Relaxed point defects in Ba2V2O7 (P-1)

Each is one defect in a periodic cell, named by the atoms that it adds and removes. Nearby atoms may have rearranged, and its site needn't be the most stable one. Unless it was free, the lattice is the bulk crystal's, which may come from another functional.

Bi in place of one V atom (Ba16BiO56V15, charge +1, atomic moments summing to 0.8 μB), loosely relaxed in r2SCAN:
88
Lattice="7.2898 -7.3438 -0.0011 7.382 7.3437 -0.0109 0.5724 2.1852 13.3829" pbc="T T T"
O 12.544 0.565 0.246
O 5.204 0.561 0.273
O 7.261 -2.22 0.513
O 3.004 2.429 0.618
O 10.33 2.411 0.629
O 7.351 5.082 0.594
V 8.504 -1.18 1.013
V 8.58 6.142 1.112
V 4.255 1.63 1.398
V 11.601 1.619 1.38
Ba 4.946 -1.834 1.89
Ba 12.294 -1.841 1.88
Ba 8.035 -4.564 2.041
O 9.517 -2.137 1.987
O 7.837 0.006 2.013
O 0.489 -0.031 2.094
Ba 8.099 2.784 2.074
O 9.586 5.19 2.1
O 5.24 -4.598 2.173
O 5.285 2.743 2.191
O 3.619 0.623 2.605
O 10.988 0.601 2.603
O 6.836 -2.558 3.924
O 6.75 4.641 4.024
Ba 9.074 -0.923 4.298
O 9.765 3.316 4.489
O 7.534 -5.618 4.57
O 4.621 -1.18 4.639
O 7.627 1.632 4.61
Ba 9.24 6.175 4.585
O 9.782 -3.884 4.671
O 11.85 -1.235 4.725
Ba 12.252 1.749 4.744
Ba 4.933 1.641 4.758
V 5.921 -2.075 5.277
V 5.84 5.192 5.33
V 8.806 -5.012 5.515
V 8.862 2.348 5.525
O 2.562 1.031 5.889
O 9.883 1.06 5.99
O 5.392 -3.402 6.156
O 7.022 -1.023 6.291
O 5.179 3.91 6.282
O 6.912 6.253 6.314
O 8.335 3.266 7.001
O 8.444 -4.226 7.062
Bi 10.256 -2.915 7.25
O 9.929 5.663 7.21
O 12.592 1.081 7.323
O 5.22 0.95 7.373
V 6.386 -0.203 7.808
V 6.228 7.084 7.793
V 9.386 4.33 8.064
Ba 2.81 0.617 8.583
O 5.14 6.062 8.597
Ba 6.112 -4.101 8.741
O 7.556 0.663 8.689
Ba 10.234 0.719 8.659
O 10.677 3.422 8.715
O 3.526 3.267 8.77
O 7.431 7.703 8.802
O 8.979 -1.77 8.884
O 5.675 -1.292 8.86
Ba 6.179 3.112 8.889
O 8.43 4.79 9.389
O 8.242 -2.534 9.694
O 11.687 1.542 10.731
O 4.363 1.488 10.769
O 9.986 6.788 11.15
O 5.715 -3.043 11.245
O 9.977 -0.536 11.191
O 7.464 -5.139 11.269
Ba 7.103 -0.535 11.292
O 7.494 2.212 11.313
O 5.782 4.331 11.285
Ba 7.222 6.75 11.337
Ba 3.043 4.009 11.451
Ba 10.357 4.058 11.453
V 3.668 0.514 11.965
V 11.038 0.554 11.952
V 6.739 -3.964 12.235
V 6.79 3.393 12.283
O 7.944 -2.893 12.771
O 4.879 -0.336 12.755
O 12.271 -0.262 12.75
O 8.007 4.451 12.813
O 10.091 1.66 13.039
O 2.76 1.605 13.099

Bi in place of one V atom (Ba16BiO56V15, charge +3, atomic moments summing to 0.8 μB), loosely relaxed in r2SCAN:
88
Lattice="7.2898 -7.3438 -0.0011 7.382 7.3437 -0.0109 0.5724 2.1852 13.3829" pbc="T T T"
O 12.538 0.533 0.243
O 5.137 0.602 0.219
O 7.199 -2.213 0.477
O 10.398 2.483 0.587
O 7.233 5.214 0.613
O 3.047 2.478 0.856
V 8.405 -1.145 1.022
V 8.484 6.24 1.125
V 11.59 1.601 1.375
V 4.307 1.578 1.51
Ba 12.097 -1.99 1.851
Ba 4.915 -1.912 1.916
Ba 7.971 -4.542 2.015
O 9.39 -2.096 2.024
O 7.69 0.012 2.007
O 9.522 5.251 2.028
Ba 8.143 2.811 2.067
O 5.243 -4.651 2.202
O 0.496 0.039 2.201
O 5.398 2.628 2.286
O 10.913 0.617 2.58
O 3.746 0.46 2.65
O 6.763 4.706 3.945
O 6.836 -2.579 3.983
O 2.702 2.913 3.953
Ba 9.02 -0.882 4.356
O 9.762 3.393 4.483
Ba 9.208 6.264 4.492
O 11.823 -1.268 4.645
O 7.687 1.648 4.565
O 4.524 -1.343 4.662
O 7.64 -5.452 4.848
Ba 5.077 1.442 4.796
Ba 12.312 1.709 4.751
V 5.82 5.179 5.242
V 9.029 -4.621 5.295
V 5.879 -2.135 5.321
V 8.902 2.369 5.493
O 9.941 1.096 5.948
O 5.482 -3.479 6.24
O 9.068 -3.03 6.178
O 5.196 3.817 6.158
O 6.893 6.249 6.228
O 6.799 -0.878 6.28
O 2.695 1.81 6.468
O 8.318 3.178 7.025
O 10.033 5.491 6.986
O 12.555 0.966 7.358
Bi 3.402 3.785 7.506
O 5.189 1.09 7.552
V 6.181 6.953 7.752
V 6.254 -0.199 7.875
V 9.477 4.23 7.947
O 5.083 5.806 8.429
Ba 2.803 0.137 8.619
Ba 10.184 0.546 8.597
O 10.709 3.287 8.631
Ba 6.006 -4.194 8.811
O 7.521 0.494 8.778
O 7.377 7.521 8.793
O 5.42 -1.273 8.861
O 9.462 -2.157 9.032
Ba 6.425 3.067 9
O 8.63 4.857 9.284
O 8.215 -2.5 9.368
O 3.474 2.541 9.796
O 4.376 1.686 10.595
O 11.619 1.56 10.707
O 9.762 -0.359 11.173
O 14.704 2.188 11.202
O 5.853 4.362 11.243
O 9.909 6.937 11.24
O 5.663 -3.018 11.268
Ba 7.06 -0.598 11.298
O 7.519 2.236 11.347
Ba 7.135 6.816 11.41
Ba 10.326 4.075 11.455
Ba 3.162 4.449 11.708
V 10.913 0.633 11.935
V 3.536 0.751 11.948
V 6.695 -3.974 12.227
V 6.802 3.425 12.308
O 7.937 -2.917 12.732
O 12.053 -0.381 12.658
O 4.787 -0.034 12.672
O 8.002 4.499 12.839
O 10.069 1.727 13.095
O 2.64 1.772 13.081

Sn in place of one V atom (Ba16O56SnV15, charge -1), loosely relaxed in r2SCAN:
88
Lattice="7.2898 -7.3438 -0.0011 7.382 7.3437 -0.0109 0.5724 2.1852 13.3829" pbc="T T T"
O 5.156 0.58 0.302
O 12.471 0.572 0.328
O 7.325 -2.292 0.58
O 2.951 2.445 0.61
O 10.263 2.432 0.61
O 7.373 5.051 0.58
V 8.54 -1.219 1.091
V 8.596 6.12 1.089
V 4.21 1.673 1.402
V 11.528 1.677 1.416
Ba 5.009 -1.773 1.921
Ba 12.331 -1.779 1.902
O 0.493 -0.025 2.031
O 7.807 -0.025 2.024
Ba 8.029 -4.57 2.104
O 9.569 -2.13 2.087
Ba 8.06 2.77 2.103
O 9.614 5.206 2.095
O 5.184 -4.546 2.194
O 5.245 2.794 2.18
O 3.588 0.67 2.616
O 10.899 0.687 2.636
O 6.775 -2.641 3.995
O 6.852 4.724 3.999
O 9.685 3.397 4.444
O 9.666 -4.007 4.454
O 7.566 -5.773 4.579
O 4.623 -1.12 4.64
Ba 9.206 -1.09 4.596
O 11.982 -1.116 4.595
O 7.591 1.645 4.629
Ba 9.238 6.245 4.581
Ba 12.269 1.749 4.781
Ba 4.886 1.759 4.787
V 5.85 -2.091 5.316
V 5.905 5.27 5.306
V 8.775 -5 5.494
V 8.83 2.405 5.5
O 2.567 1.119 5.998
O 9.924 1.194 5.957
O 5.208 -3.371 6.185
O 5.284 3.976 6.175
O 6.945 -1.096 6.369
O 6.991 6.275 6.362
O 8.163 -4.11 6.908
O 9.999 -1.497 7.023
O 8.291 3.283 7.003
O 9.962 5.601 7.175
O 5.35 1.063 7.339
O 12.691 1.088 7.373
V 6.396 -0.176 7.843
V 6.448 7.178 7.853
Sn 9.411 -2.987 8.068
V 9.372 4.302 8.054
Ba 3.019 0.485 8.612
Ba 10.326 0.528 8.555
O 7.624 0.578 8.728
O 10.626 3.367 8.726
O 7.69 7.902 8.742
Ba 6.034 -4.011 8.805
Ba 6.025 3.287 8.786
O 5.493 -1.134 8.892
O 3.403 3.142 8.87
O 5.573 6.2 8.904
O 8.432 4.825 9.373
O 8.229 -2.581 9.573
O 4.432 1.417 10.811
O 11.662 1.528 10.75
Ba 7.186 -0.642 11.229
O 10.026 -0.617 11.166
O 10.063 6.704 11.195
O 5.608 -3.057 11.316
O 7.453 2.209 11.323
O 5.684 4.304 11.278
Ba 7.227 6.737 11.256
O 14.74 2.159 11.38
Ba 10.234 3.945 11.449
Ba 2.877 3.909 11.453
V 11.044 0.504 11.949
V 3.744 0.444 12
V 6.642 -3.972 12.305
V 6.709 3.383 12.267
O 7.859 -2.912 12.837
O 4.971 -0.357 12.819
O 12.31 -0.258 12.752
O 7.919 4.458 12.795
O 2.787 1.561 13.081
O 10.088 1.583 13.06

Sn in place of one V atom (Ba16O56SnV15, charge +1), loosely relaxed in r2SCAN:
88
Lattice="7.2898 -7.3438 -0.0011 7.382 7.3437 -0.0109 0.5724 2.1852 13.3829" pbc="T T T"
O 12.561 0.608 0.271
O 5.177 0.59 0.395
O 7.251 -2.231 0.604
O 10.321 2.418 0.649
O 7.309 5.135 0.609
O 2.977 2.457 0.655
V 8.496 -1.185 1.109
V 8.535 6.201 1.126
V 11.6 1.654 1.412
V 4.214 1.684 1.484
Ba 12.243 -1.813 1.864
Ba 7.997 -4.537 2.014
Ba 4.942 -1.789 1.971
O 7.828 0.047 2.032
O 9.487 -2.126 2.127
O 0.451 0.019 2.131
Ba 8.094 2.83 2.107
O 9.568 5.257 2.08
O 5.233 -4.556 2.207
O 5.241 2.806 2.263
O 10.999 0.639 2.631
O 3.568 0.709 2.711
O 6.819 -2.541 3.983
O 6.803 4.637 4.067
O 9.673 3.521 4.433
Ba 9.102 -0.841 4.517
O 7.713 -5.454 4.583
O 11.971 -1.158 4.603
O 7.655 1.683 4.639
Ba 9.256 6.242 4.584
O 4.59 -1.168 4.659
Ba 12.347 1.728 4.796
Ba 4.978 1.653 4.855
O 10.024 -3.813 5.225
V 5.878 -2.069 5.318
V 5.892 5.278 5.316
V 8.865 2.511 5.506
V 8.802 -5.008 5.77
O 9.996 1.341 5.944
O 2.567 1.024 6.005
O 5.337 -3.404 6.183
O 6.895 -0.943 6.314
O 6.953 6.353 6.269
O 5.195 4.042 6.363
O 9.912 -1.249 6.944
O 8.279 3.335 7.025
O 8.323 -3.627 7.113
Sn 10.539 -3.022 7.154
O 9.921 5.674 7.268
O 12.638 1.046 7.432
O 8.077 -5.058 7.497
O 5.244 1.02 7.488
V 6.371 -0.191 7.879
V 6.317 7.059 7.859
V 9.356 4.341 8.106
Ba 10.233 0.619 8.561
Ba 2.845 0.579 8.694
O 10.626 3.399 8.744
O 5.341 5.977 8.702
Ba 5.924 -4.064 8.792
O 7.576 0.585 8.795
O 3.489 3.306 8.775
O 5.647 -1.29 8.92
O 7.532 7.601 8.882
Ba 6.199 3.117 8.996
O 8.428 4.784 9.461
O 4.363 1.491 10.836
O 11.622 1.504 10.763
O 9.885 -0.603 11.111
O 7.397 -5.079 11.227
O 5.663 -2.988 11.285
O 9.993 6.781 11.254
Ba 7.058 -0.487 11.375
O 7.468 2.208 11.425
O 5.749 4.313 11.38
Ba 7.189 6.735 11.366
Ba 3.059 4.017 11.451
Ba 10.277 3.995 11.497
V 10.946 0.482 11.926
V 3.656 0.538 12.046
V 6.711 -3.922 12.237
V 6.758 3.393 12.39
O 7.947 -2.844 12.705
O 12.176 -0.336 12.722
O 4.873 -0.276 12.865
O 7.974 4.467 12.882
O 10.063 1.572 13.076
O 2.703 1.671 13.107

Sn in place of one V atom (Ba16O56SnV15, charge +3), loosely relaxed in r2SCAN:
88
Lattice="7.2898 -7.3438 -0.0011 7.382 7.3437 -0.0109 0.5724 2.1852 13.3829" pbc="T T T"
O 7.755 1.505 0.185
O 12.459 0.653 0.258
O 10.466 2.776 0.414
O 7.482 4.93 0.426
O 5.005 0.513 0.453
O 2.922 2.557 0.56
Sn 8.735 -0.261 0.683
V 8.554 6.125 0.996
V 11.353 1.658 1.237
O 9.146 -2.134 1.441
V 4.069 1.741 1.456
Ba 12.413 -1.795 1.767
O 7.598 7.223 1.834
Ba 4.818 -2.014 1.981
O 10.128 0.592 2.004
O 9.538 5.32 2.131
Ba 8.005 -4.882 2.154
O 7.437 -0.759 2.233
O 5.211 2.797 2.161
O 7.995 -2.113 2.342
O 12.327 2.515 2.31
Ba 8.119 3.038 2.324
O 3.264 0.905 2.68
O 6.766 4.794 3.904
O 6.422 -2.96 4.141
O 9.534 -3.956 4.377
O 11.883 -1.015 4.424
O 9.721 3.366 4.499
O 4.524 -1.1 4.585
O 7.603 1.662 4.607
O 7.565 -5.824 4.679
Ba 9.154 -1.203 4.727
Ba 9.181 6.304 4.655
Ba 4.897 1.76 4.758
Ba 12.252 1.86 4.89
V 5.791 5.356 5.183
V 5.659 -2.103 5.383
V 8.767 -4.955 5.504
V 8.839 2.36 5.531
O 9.891 1.096 5.952
O 2.603 1.224 5.992
O 5.139 4.076 6.038
O 6.864 -1.082 6.321
O 6.905 6.282 6.274
O 4.96 -3.262 6.369
O 8.222 -4.02 6.967
O 8.289 3.265 7.008
O 9.936 -1.738 7.203
O 9.957 5.623 7.167
O 5.334 1.151 7.317
O 12.628 1.03 7.355
V 6.366 -0.113 7.787
V 6.438 7.158 7.797
V 9.321 -3.05 8.048
V 9.389 4.305 8.026
Ba 10.303 0.499 8.528
Ba 3.023 0.535 8.551
Ba 6.004 3.416 8.629
O 7.687 7.95 8.625
Ba 6.026 -4.098 8.731
O 7.607 0.613 8.691
O 3.277 3.361 8.731
O 10.631 3.369 8.742
O 5.474 -1.059 8.861
O 5.655 6.124 8.875
O 8.378 -2.544 9.371
O 8.483 4.872 9.35
O 12.153 1.172 10.463
O 4.429 1.707 10.777
Ba 7.152 -0.697 11.045
O 10.06 -0.514 11.095
O 2.716 -0.393 11.142
Ba 7.263 6.893 11.112
O 5.709 -3.075 11.191
Ba 10.432 4.313 11.258
O 6.575 3.785 11.387
Ba 2.842 4.039 11.449
O 7.598 -5.047 11.463
V 11.284 0.491 11.734
V 3.793 0.671 11.95
V 6.711 -3.892 12.291
O 7.738 1.404 12.591
O 10.562 1.931 12.577
O 12.366 -0.381 12.685
O 5.046 -0.171 12.69
V 6.944 2.933 12.75
O 7.804 -2.711 12.853
O 2.821 1.682 13.114

Sn in place of one V atom (Ba16O56SnV15, atomic moments summing to 0.8 μB), loosely relaxed in r2SCAN:
88
Lattice="7.2898 -7.3438 -0.0011 7.382 7.3437 -0.0109 0.5724 2.1852 13.3829" pbc="T T T"
O 5.139 0.613 0.275
O 12.49 0.62 0.294
O 7.164 -2.284 0.518
O 2.942 2.457 0.633
O 10.278 2.501 0.581
O 7.362 5.111 0.551
Sn 8.642 -1.152 1.116
V 8.568 6.181 1.087
V 4.206 1.681 1.414
V 11.503 1.684 1.385
Ba 4.906 -1.813 1.906
Ba 12.331 -1.773 1.916
O 7.434 0.146 2.01
Ba 8.034 -4.547 2.146
O 0.461 0.014 2.052
Ba 8.048 2.882 2.08
O 9.572 5.242 2.088
O 5.155 -4.581 2.225
O 5.237 2.8 2.194
O 9.723 -2.198 2.296
O 3.584 0.668 2.624
O 10.788 0.674 2.553
O 6.817 -2.622 3.986
O 6.866 4.72 3.999
O 9.684 -4.065 4.535
O 9.731 3.319 4.465
O 4.616 -1.165 4.641
O 7.601 1.614 4.575
Ba 9.249 6.203 4.584
O 7.544 -5.748 4.67
Ba 9.281 -1.274 4.725
O 11.997 -1.111 4.654
Ba 4.907 1.714 4.78
Ba 12.218 1.719 4.766
V 5.871 -2.105 5.304
V 5.931 5.248 5.317
V 8.835 2.328 5.489
V 8.789 -5.042 5.57
O 2.565 1.057 6.023
O 9.887 1.077 5.969
O 5.288 -3.413 6.176
O 5.304 3.949 6.173
O 6.956 -1.09 6.356
O 7.031 6.236 6.371
O 8.264 -4.113 7.048
O 8.298 3.227 6.98
O 10.006 5.541 7.156
O 9.982 -1.817 7.251
O 12.672 1.042 7.347
O 5.336 1.057 7.371
V 6.401 -0.187 7.837
V 6.454 7.157 7.834
V 9.387 4.249 8.025
V 9.354 -3.118 8.111
Ba 3.007 0.413 8.601
Ba 10.336 0.443 8.57
O 7.64 0.549 8.723
O 10.627 3.303 8.712
O 7.68 7.916 8.723
Ba 6.01 -4.074 8.798
O 3.302 3.274 8.778
Ba 6.052 3.292 8.779
O 5.522 -1.174 8.879
O 5.584 6.168 8.878
O 8.453 4.803 9.334
O 8.414 -2.571 9.416
O 11.805 1.463 10.652
O 4.346 1.508 10.755
O 10.007 -0.546 11.175
O 10.01 6.773 11.165
O 5.656 -3.016 11.273
Ba 7.145 -0.568 11.263
O 7.425 2.224 11.319
O 5.689 4.337 11.252
Ba 7.215 6.785 11.25
O 7.416 -5.107 11.362
Ba 10.275 4.035 11.413
Ba 2.924 3.993 11.496
V 11.107 0.549 11.898
V 3.683 0.526 11.963
V 6.679 -3.915 12.289
V 6.707 3.42 12.255
O 7.883 -2.837 12.824
O 4.913 -0.29 12.753
O 12.301 -0.262 12.754
O 7.935 4.481 12.771
O 10.225 1.731 12.947
O 2.764 1.629 13.081

Sn in place of one V atom (Ba16O56SnV15, charge +2, atomic moments summing to 0.8 μB), loosely relaxed in r2SCAN:
88
Lattice="7.2898 -7.3438 -0.0011 7.382 7.3437 -0.0109 0.5724 2.1852 13.3829" pbc="T T T"
O 12.554 0.614 0.301
O 6.966 -2.491 0.48
O 5.244 0.67 0.454
O 7.413 5.091 0.534
O 2.95 2.585 0.629
O 10.278 2.496 0.683
V 8.565 6.199 1.094
V 11.547 1.665 1.41
V 4.168 1.782 1.469
Ba 4.838 -1.887 1.889
O 9.359 -1.731 1.913
Ba 12.458 -1.679 1.936
O 8.543 -0.624 2.021
O 7.741 7.348 2
Ba 7.921 -4.58 2.087
O 5.181 -4.574 2.237
Ba 8.112 2.931 2.185
O 9.536 5.284 2.152
O 5.207 2.872 2.263
O 10.946 0.65 2.616
O 3.489 0.773 2.632
O 6.822 -2.537 3.955
O 6.885 4.754 3.985
O 9.622 -3.979 4.404
O 9.709 3.312 4.508
O 11.96 -1.154 4.602
O 4.598 -1.125 4.607
O 7.59 1.608 4.569
O 7.508 -5.68 4.661
Ba 9.25 -1.222 4.722
Ba 9.238 6.219 4.672
Ba 4.883 1.722 4.791
Ba 12.196 1.723 4.801
V 5.865 -2.049 5.274
V 5.909 5.248 5.291
V 8.768 -4.942 5.501
V 8.805 2.315 5.521
O 9.848 1.061 6.003
O 2.536 1.159 5.979
O 5.286 -3.372 6.129
O 5.287 3.942 6.138
O 6.936 -1.031 6.353
O 6.965 6.251 6.367
O 8.272 -4.012 6.999
O 8.29 3.195 7.035
O 10.019 -1.768 7.251
O 9.962 5.521 7.253
O 12.541 0.989 7.373
O 5.262 1.077 7.361
V 6.323 -0.162 7.826
V 6.359 7.13 7.841
V 9.352 -3.052 8.098
V 9.37 4.205 8.105
Ba 2.924 0.491 8.556
Ba 10.204 0.472 8.602
Ba 5.995 -4.112 8.667
Ba 5.996 3.329 8.668
O 7.591 7.927 8.683
O 5.435 -1.189 8.829
O 7.508 0.577 8.792
O 3.27 3.313 8.788
O 10.621 3.273 8.807
O 5.561 6.098 8.908
O 8.448 -2.471 9.422
O 8.428 4.726 9.425
O 12.025 1.182 10.558
O 4.391 1.509 10.773
Ba 6.888 -0.791 11.135
O 9.902 6.906 11.106
O 5.681 -3.203 11.184
Ba 7.215 6.733 11.174
O 5.857 4.09 11.282
O 14.905 2.102 11.397
Ba 2.941 3.994 11.495
Ba 10.414 4.296 11.458
O 9.807 -0.27 11.64
V 3.631 0.565 11.948
O 7.748 1.954 11.906
V 11.317 0.62 11.953
V 6.732 -4.035 12.255
V 6.809 3.36 12.447
O 7.904 -2.902 12.712
O 4.756 -0.425 12.691
O 12.396 -0.304 12.815
O 10.548 1.927 12.94
O 7.951 4.489 12.918
O 2.826 1.68 13.137
Sn 8.868 0.906 13.271
